Relaxed structures from a DFT study of one CH4 molecule in amorphous SiO2 of ordinary density, built by bond switching

They can include metastable forms, forms that only their symmetry keeps from distorting, and reference structures, such as a clean host or a free molecule. Many lattices were held, and may come from another functional. Learned potentials proposed many of the starting structures, and made any amorphous part.

A cell of the film with one added CH4 (1 C, 4 H, 72 O and 36 Si atoms), relaxed in r2SCAN+rVV10:
113
Lattice="11.4736 -0.0579 0.1384 -0.0578 11.8644 0.1829 0.1383 0.1832 11.6445" pbc="T T T"
O 4.386 7.429 0.289
O 6.078 10.454 0.252
O 9.403 9.816 0.471
Si 5.013 3.273 0.715
O 6.596 2.987 0.778
O 9.583 4.474 0.778
Si 0.692 1.169 0.867
O 11.407 2.528 0.915
O 11.074 11.747 0.979
O 8.889 1.935 1.069
O 4.831 4.747 1.371
Si 9.999 3.066 1.477
O 4.198 2.16 1.58
O 2.204 8.368 1.551
Si 10.285 10.5 1.629
Si 3.773 7.999 1.656
Si 5.776 10.343 1.831
O 4.536 9.354 2.075
O 11.315 9.379 2.165
O 1.371 0.959 2.3
O 5.486 11.828 2.362
Si 1.246 9.027 2.683
O 7.01 9.733 2.664
Si 4.705 1.186 2.782
Si 4.953 5.548 2.786
O 3.96 6.817 2.754
O 9.305 10.973 2.842
O 10.215 3.311 3.046
O 6.449 6.128 3.153
O 1.967 10.349 3.268
Si 1.996 0.052 3.474
O 3.496 0.602 3.678
O 5.692 2.058 3.705
O 9.012 5.546 3.7
Si 8.214 10.077 3.659
O 1.053 7.914 3.832
O 4.567 4.49 3.968
Si 10.194 4.512 4.112
O 0.086 5.444 4.055
O 8.942 8.689 4.112
Si 7.511 5.603 4.269
H 2.082 3.118 4.451
Si 5.6 3.397 4.594
O 7.062 4.081 4.618
O 1.117 0.228 4.809
Si 0.468 6.81 4.838
O 7.694 10.76 5.058
O 10.864 10.019 5.264
C 2.025 3.04 5.54
O 9.921 3.783 5.519
Si 9.849 8.758 5.463
O 10.09 0.663 5.633
O 7.556 6.411 5.689
O 10.61 7.367 5.696
H 0.996 2.827 5.827
H 2.671 2.232 5.885
Si 11.264 11.45 5.924
H 2.348 3.984 5.978
O 1.5 6.5 6.023
O 5.172 2.962 6.081
O 7.534 1.884 6.348
Si 7.821 10.327 6.645
Si 8.942 1.132 6.705
O 8.886 9.111 6.721
O 5.411 0.441 6.811
Si 6.026 1.921 6.971
Si 9.85 3.766 7.123
Si 7.545 5.891 7.232
O 3.714 6.466 7.316
O 6.41 9.923 7.312
O 0.207 11.186 7.307
O 6.076 5.302 7.528
Si 2.137 6.802 7.461
O 8.396 11.584 7.513
O 8.634 4.736 7.555
O 9.648 2.238 7.658
O 11.27 4.254 7.685
O 3.857 10.345 7.723
O 2.046 8.371 7.844
Si 5.32 10.982 7.91
Si 4.667 5.57 8.246
O 7.812 7.101 8.251
O 5.838 2.359 8.537
O 3.937 4.167 8.492
O 1.45 5.935 8.655
Si 2.909 9.456 8.679
Si 0.489 11.251 8.889
O 0.741 0.952 9.05
Si 0.451 4.694 8.969
O 3.289 1.782 9.181
Si 4.48 2.875 9.282
O 1.82 10.442 9.351
O 5.674 11.38 9.45
O 1.25 3.454 9.637
O 4.863 6.284 9.683
O 3.932 8.762 9.726
Si 1.786 1.929 9.786
Si 7.944 7.416 9.827
O 10.721 10.555 9.812
O 10.678 5.078 10.044
O 9.188 8.413 10.053
O 8.125 10.778 10.071
O 6.553 8.114 10.323
Si 4.974 7.721 10.403
O 8.542 3.421 10.48
Si 9.419 9.941 10.507
O 8.267 6.048 10.643
Si 6.787 11.455 10.627
O 4.71 3.322 10.816
O 7.239 1.101 10.895
Si 9.302 4.829 10.857
O 1.916 1.432 11.325
Si 7.881 2.405 11.587

A cell of the film with one added CH4 (1 C, 4 H, 72 O and 36 Si atoms), relaxed in r2SCAN+rVV10:
113
Lattice="11.4736 -0.0579 0.1384 -0.0578 11.8644 0.1829 0.1383 0.1832 11.6445" pbc="T T T"
O 4.198 7.114 0.283
O 5.987 10.211 0.309
O 9.29 9.574 0.505
Si 4.909 2.992 0.72
O 9.487 4.243 0.742
O 6.499 2.753 0.772
Si 0.575 0.936 0.899
O 11.307 2.302 0.923
O 10.944 11.521 1.028
O 8.791 1.708 1.076
O 4.697 4.455 1.384
Si 9.896 2.848 1.468
O 4.119 1.854 1.573
O 2.069 8.152 1.577
Si 3.619 7.706 1.655
Si 10.154 10.269 1.671
Si 5.662 10.047 1.876
O 4.442 9.027 2.059
O 11.194 9.162 2.22
O 1.248 0.748 2.337
O 5.331 11.505 2.454
O 3.766 6.503 2.735
Si 1.135 8.821 2.722
O 6.894 9.445 2.718
Si 4.598 0.919 2.814
Si 4.786 5.259 2.797
O 9.161 10.73 2.879
O 10.093 3.116 3.033
O 6.269 5.869 3.18
O 1.857 10.15 3.3
O 3.369 0.42 3.735
O 5.609 1.803 3.702
O 8.845 5.321 3.71
Si 8.091 9.821 3.712
Si 1.819 11.716 3.701
O 0.962 7.712 3.879
O 4.407 4.196 3.978
Si 10.053 4.31 4.104
O 11.41 5.198 4.176
O 8.841 8.447 4.171
Si 7.347 5.364 4.293
H 5.283 8.074 4.463
Si 5.462 3.127 4.61
O 6.907 3.846 4.665
Si 0.366 6.586 4.855
H 3.549 8.152 4.851
O 0.945 11.909 5.04
C 4.541 8.507 5.134
H 4.571 9.597 5.062
O 7.569 10.501 5.115
O 10.766 9.807 5.273
O 9.807 3.562 5.506
Si 9.764 8.541 5.508
O 9.964 0.436 5.65
O 7.406 6.182 5.707
O 10.535 7.156 5.751
O 1.413 6.209 6.008
Si 11.146 11.237 5.95
O 5.007 2.661 6.081
H 4.756 8.201 6.154
O 7.403 1.648 6.346
Si 8.817 0.913 6.718
Si 7.725 10.092 6.708
O 5.323 0.154 6.833
O 8.817 8.898 6.778
Si 5.898 1.65 6.976
Si 9.764 3.545 7.11
Si 7.433 5.655 7.248
O 3.627 6.166 7.313
O 0.073 10.947 7.331
Si 2.054 6.519 7.445
O 6.342 9.673 7.424
O 11.219 3.968 7.645
O 8.587 4.56 7.559
O 5.992 4.993 7.553
O 8.287 11.371 7.552
O 9.516 2.031 7.658
O 1.968 8.094 7.808
O 3.754 10.102 7.776
Si 5.22 10.725 7.973
Si 4.573 5.273 8.252
O 7.643 6.882 8.264
O 5.721 2.083 8.543
O 3.824 3.88 8.499
O 1.361 5.665 8.648
Si 2.794 9.177 8.682
Si 0.362 4.42 8.947
Si 0.363 10.977 8.913
O 0.626 0.671 9.094
O 3.172 1.498 9.202
Si 4.364 2.59 9.294
O 1.683 10.139 9.352
O 5.544 11.141 9.513
O 1.143 3.182 9.64
O 4.765 5.996 9.683
O 3.808 8.467 9.726
Si 1.673 1.656 9.814
Si 7.804 7.162 9.845
O 10.595 10.281 9.835
O 10.566 4.807 9.991
O 9.05 8.151 10.097
O 8 10.513 10.1
Si 4.839 7.427 10.416
O 6.416 7.838 10.38
O 8.443 3.153 10.466
Si 9.294 9.679 10.543
O 8.147 5.772 10.609
Si 6.676 11.202 10.673
O 4.598 3.041 10.824
Si 9.198 4.568 10.821
O 7.14 0.847 10.925
O 1.803 1.175 11.358
Si 7.783 2.161 11.592
